Relaxed structures: Y12Ni6Sn

In Y12Ni6Sn, one Ni atom in 12 was replaced by Pd, Ag or Pt. All runs used one cell of 38 atoms, in which the atoms and the lattice relaxed.

Y12Ni6Sn (Im-3), relaxed in r2SCAN:
{"group": "Im-3", "cell": {"a": 9.729}, "sites": [["Ni", "12e", 0, 0.3786, 0.5], ["Sn", "2a", 0, 0, 0], ["Y", "24g", 0, 0.1882, 0.3048]]}

Y12Ni6Sn (Im-3), relaxed in PBEsol:
{"group": "Im-3", "cell": {"a": 9.598}, "sites": [["Ni", "12e", 0, 0.3768, 0.5], ["Sn", "2a", 0, 0, 0], ["Y", "24g", 0, 0.1875, 0.3038]]}

Y12Ni6Sn (Im-3), relaxed in r2SCAN+rVV10:
{"group": "Im-3", "cell": {"a": 9.687}, "sites": [["Ni", "12e", 0, 0.3785, 0.5], ["Sn", "2a", 0, 0, 0], ["Y", "24g", 0, 0.1885, 0.3042]]}

Pd substituting for Ni in Y12Ni6Sn (Im-3), 1 in 12, relaxed in r2SCAN:
{"group": "Pmm2", "cell": {"a": 9.74, "b": 9.742, "c": 9.771}, "sites": [["Ni", "1b", 0, 0.5, 0.1272], ["Ni", "1c", 0.5, 0, 0.3785], ["Ni", "1c", 0.5, 0, 0.6225], ["Ni", "2e", 0.1206, 0, 0.5013], ["Ni", "2f", 0.3789, 0.5, 0.0012], ["Ni", "2g", 0, 0.378, 0.5022], ["Ni", "2h", 0.5, 0.1215, 0.0006], ["Pd", "1b", 0, 0.5, 0.8653], ["Sn", "1a", 0, 0, 0.0008], ["Sn", "1d", 0.5, 0.5, 0.4987], ["Y", "2e", 0.3047, 0, 0.8125], ["Y", "2e", 0.3052, 0, 0.1881], ["Y", "2f", 0.1945, 0.5, 0.3124], ["Y", "2f", 0.2054, 0.5, 0.6792], ["Y", "2g", 0, 0.1888, 0.6952], ["Y", "2g", 0, 0.189, 0.3054], ["Y", "2h", 0.5, 0.3105, 0.8064], ["Y", "2h", 0.5, 0.3118, 0.1956], ["Y", "4i", 0.189, 0.3042, 0.0024], ["Y", "4i", 0.3122, 0.1934, 0.4993]]}

Pd substituting for Ni in Y12Ni6Sn (Im-3), 1 in 12, relaxed in PBEsol:
{"group": "Pmm2", "cell": {"a": 9.607, "b": 9.619, "c": 9.635}, "sites": [["Ni", "1b", 0, 0.5, 0.3759], ["Ni", "1b", 0, 0.5, 0.6231], ["Ni", "1c", 0.5, 0, 0.8729], ["Ni", "2e", 0.3769, 0, 0.4975], ["Ni", "2f", 0.1232, 0.5, 0.9993], ["Ni", "2g", 0, 0.1225, 0.4983], ["Ni", "2h", 0.5, 0.377, 0.9995], ["Pd", "1c", 0.5, 0, 0.1357], ["Sn", "1a", 0, 0, 0.999], ["Sn", "1d", 0.5, 0.5, 0.5019], ["Y", "2e", 0.1881, 0, 0.6949], ["Y", "2e", 0.1882, 0, 0.3034], ["Y", "2f", 0.3112, 0.5, 0.1949], ["Y", "2f", 0.3127, 0.5, 0.8037], ["Y", "2g", 0, 0.304, 0.1871], ["Y", "2g", 0, 0.3044, 0.8123], ["Y", "2h", 0.5, 0.1954, 0.6873], ["Y", "2h", 0.5, 0.2071, 0.3209], ["Y", "4i", 0.1944, 0.3129, 0.5008], ["Y", "4i", 0.3027, 0.1889, 0.9976]]}

Pd substituting for Ni in Y12Ni6Sn (Im-3), 1 in 12, relaxed in r2SCAN+rVV10:
{"group": "Pmm2", "cell": {"a": 9.698, "b": 9.7, "c": 9.727}, "sites": [["Ni", "1b", 0, 0.5, 0.1272], ["Ni", "1c", 0.5, 0, 0.3784], ["Ni", "1c", 0.5, 0, 0.6226], ["Ni", "2e", 0.1207, 0, 0.5013], ["Ni", "2f", 0.3787, 0.5, 0.001], ["Ni", "2g", 0, 0.3779, 0.5024], ["Ni", "2h", 0.5, 0.1216, 0.0006], ["Pd", "1b", 0, 0.5, 0.8652], ["Sn", "1a", 0, 0, 0.0009], ["Sn", "1d", 0.5, 0.5, 0.4985], ["Y", "2e", 0.3042, 0, 0.8122], ["Y", "2e", 0.3046, 0, 0.1884], ["Y", "2f", 0.1951, 0.5, 0.3122], ["Y", "2f", 0.2061, 0.5, 0.6796], ["Y", "2g", 0, 0.1891, 0.6959], ["Y", "2g", 0, 0.1893, 0.305], ["Y", "2h", 0.5, 0.3102, 0.8058], ["Y", "2h", 0.5, 0.3115, 0.1961], ["Y", "4i", 0.1893, 0.3036, 0.0023], ["Y", "4i", 0.312, 0.194, 0.4993]]}

Ag substituting for Ni in Y12Ni6Sn (Im-3), 1 in 12, relaxed in r2SCAN:
{"group": "Pmm2", "cell": {"a": 9.748, "b": 9.767, "c": 9.793}, "sites": [["Ag", "1b", 0, 0.5, 0.8662], ["Ni", "1b", 0, 0.5, 0.1287], ["Ni", "1c", 0.5, 0, 0.3796], ["Ni", "1c", 0.5, 0, 0.6236], ["Ni", "2e", 0.1203, 0, 0.5011], ["Ni", "2f", 0.3779, 0.5, 0.9988], ["Ni", "2g", 0, 0.3788, 0.5029], ["Ni", "2h", 0.5, 0.1222, 0.0011], ["Sn", "1a", 0, 0, 0.0006], ["Sn", "1d", 0.5, 0.5, 0.4972], ["Y", "2e", 0.3053, 0, 0.813], ["Y", "2e", 0.3065, 0, 0.1885], ["Y", "2f", 0.1942, 0.5, 0.312], ["Y", "2f", 0.2112, 0.5, 0.6747], ["Y", "2g", 0, 0.189, 0.6939], ["Y", "2g", 0, 0.1891, 0.3058], ["Y", "2h", 0.5, 0.3103, 0.8071], ["Y", "2h", 0.5, 0.3128, 0.1955], ["Y", "4i", 0.1916, 0.301, 0.0051], ["Y", "4i", 0.3124, 0.1921, 0.4987]]}

Ag substituting for Ni in Y12Ni6Sn (Im-3), 1 in 12, relaxed in PBEsol:
{"group": "Pmm2", "cell": {"a": 9.626, "b": 9.632, "c": 9.655}, "sites": [["Ag", "1b", 0, 0.5, 0.865], ["Ni", "1b", 0, 0.5, 0.1283], ["Ni", "1c", 0.5, 0, 0.3779], ["Ni", "1c", 0.5, 0, 0.625], ["Ni", "2e", 0.1225, 0, 0.5016], ["Ni", "2f", 0.3763, 0.5, 0.9976], ["Ni", "2g", 0, 0.3777, 0.5034], ["Ni", "2h", 0.5, 0.1237, 0.0013], ["Sn", "1a", 0, 0, 0.0008], ["Sn", "1d", 0.5, 0.5, 0.4962], ["Y", "2e", 0.3045, 0, 0.8134], ["Y", "2e", 0.3055, 0, 0.1883], ["Y", "2f", 0.195, 0.5, 0.3125], ["Y", "2f", 0.2131, 0.5, 0.6748], ["Y", "2g", 0, 0.188, 0.6951], ["Y", "2g", 0, 0.1881, 0.3057], ["Y", "2h", 0.5, 0.3106, 0.8057], ["Y", "2h", 0.5, 0.3135, 0.1962], ["Y", "4i", 0.1915, 0.2996, 0.0051], ["Y", "4i", 0.3131, 0.1932, 0.4988]]}

Ag substituting for Ni in Y12Ni6Sn (Im-3), 1 in 12, relaxed in r2SCAN+rVV10:
{"group": "Pmm2", "cell": {"a": 9.705, "b": 9.725, "c": 9.75}, "sites": [["Ag", "1b", 0, 0.5, 0.8662], ["Ni", "1b", 0, 0.5, 0.1287], ["Ni", "1c", 0.5, 0, 0.3795], ["Ni", "1c", 0.5, 0, 0.6237], ["Ni", "2e", 0.1205, 0, 0.5011], ["Ni", "2f", 0.3777, 0.5, 0.9983], ["Ni", "2g", 0, 0.3787, 0.5031], ["Ni", "2h", 0.5, 0.1222, 0.0011], ["Sn", "1a", 0, 0, 0.0006], ["Sn", "1d", 0.5, 0.5, 0.4969], ["Y", "2e", 0.3047, 0, 0.8127], ["Y", "2e", 0.3059, 0, 0.1888], ["Y", "2f", 0.1947, 0.5, 0.3119], ["Y", "2f", 0.2119, 0.5, 0.6753], ["Y", "2g", 0, 0.1892, 0.6945], ["Y", "2g", 0, 0.1893, 0.3054], ["Y", "2h", 0.5, 0.3099, 0.8065], ["Y", "2h", 0.5, 0.3125, 0.1959], ["Y", "4i", 0.1916, 0.3005, 0.0051], ["Y", "4i", 0.3122, 0.1927, 0.4987]]}

Pt substituting for Ni in Y12Ni6Sn (Im-3), 1 in 12, relaxed in r2SCAN:
{"group": "Pmm2", "cell": {"a": 9.73, "b": 9.745, "c": 9.782}, "sites": [["Ni", "1b", 0, 0.5, 0.3781], ["Ni", "1b", 0, 0.5, 0.6217], ["Ni", "1c", 0.5, 0, 0.8685], ["Ni", "2e", 0.3779, 0, 0.5002], ["Ni", "2f", 0.121, 0.5, 0.9999], ["Ni", "2g", 0, 0.1197, 0.4979], ["Ni", "2h", 0.5, 0.3796, 0.9973], ["Pt", "1c", 0.5, 0, 0.1316], ["Sn", "1a", 0, 0, 0.9995], ["Sn", "1d", 0.5, 0.5, 0.5012], ["Y", "2e", 0.1897, 0, 0.695], ["Y", "2e", 0.1907, 0, 0.3039], ["Y", "2f", 0.3106, 0.5, 0.1937], ["Y", "2f", 0.3111, 0.5, 0.8048], ["Y", "2g", 0, 0.3045, 0.1881], ["Y", "2g", 0, 0.305, 0.8121], ["Y", "2h", 0.5, 0.1966, 0.6873], ["Y", "2h", 0.5, 0.2039, 0.3209], ["Y", "4i", 0.1933, 0.312, 0.5008], ["Y", "4i", 0.3049, 0.1882, 0.9986]]}

Pt substituting for Ni in Y12Ni6Sn (Im-3), 1 in 12, relaxed in PBEsol:
{"group": "Pmm2", "cell": {"a": 9.595, "b": 9.625, "c": 9.647}, "sites": [["Ni", "1b", 0, 0.5, 0.3763], ["Ni", "1b", 0, 0.5, 0.6233], ["Ni", "1c", 0.5, 0, 0.8686], ["Ni", "2e", 0.3767, 0, 0.4999], ["Ni", "2f", 0.1231, 0.5, 0.9999], ["Ni", "2g", 0, 0.1219, 0.4974], ["Ni", "2h", 0.5, 0.3775, 0.9978], ["Pt", "1c", 0.5, 0, 0.1325], ["Sn", "1a", 0, 0, 0.9994], ["Sn", "1d", 0.5, 0.5, 0.5017], ["Y", "2e", 0.1884, 0, 0.6955], ["Y", "2e", 0.1898, 0, 0.3027], ["Y", "2f", 0.3115, 0.5, 0.195], ["Y", "2f", 0.3122, 0.5, 0.8039], ["Y", "2g", 0, 0.3038, 0.1875], ["Y", "2g", 0, 0.3045, 0.8127], ["Y", "2h", 0.5, 0.1973, 0.6871], ["Y", "2h", 0.5, 0.2056, 0.3213], ["Y", "4i", 0.1941, 0.3127, 0.501], ["Y", "4i", 0.3033, 0.1882, 0.9983]]}

Pt substituting for Ni in Y12Ni6Sn (Im-3), 1 in 12, relaxed in r2SCAN+rVV10:
{"group": "Pmm2", "cell": {"a": 9.687, "b": 9.703, "c": 9.739}, "sites": [["Ni", "1b", 0, 0.5, 0.3779], ["Ni", "1b", 0, 0.5, 0.6218], ["Ni", "1c", 0.5, 0, 0.8685], ["Ni", "2e", 0.3778, 0, 0.5001], ["Ni", "2f", 0.1212, 0.5, 0], ["Ni", "2g", 0, 0.1198, 0.4977], ["Ni", "2h", 0.5, 0.3794, 0.9974], ["Pt", "1c", 0.5, 0, 0.1318], ["Sn", "1a", 0, 0, 0.9994], ["Sn", "1d", 0.5, 0.5, 0.5014], ["Y", "2e", 0.1899, 0, 0.6954], ["Y", "2e", 0.1911, 0, 0.3032], ["Y", "2f", 0.3103, 0.5, 0.1943], ["Y", "2f", 0.3109, 0.5, 0.8042], ["Y", "2g", 0, 0.3039, 0.1884], ["Y", "2g", 0, 0.3045, 0.8119], ["Y", "2h", 0.5, 0.1971, 0.6876], ["Y", "2h", 0.5, 0.2048, 0.3206], ["Y", "4i", 0.1938, 0.3117, 0.5008], ["Y", "4i", 0.3043, 0.1885, 0.9985]]}
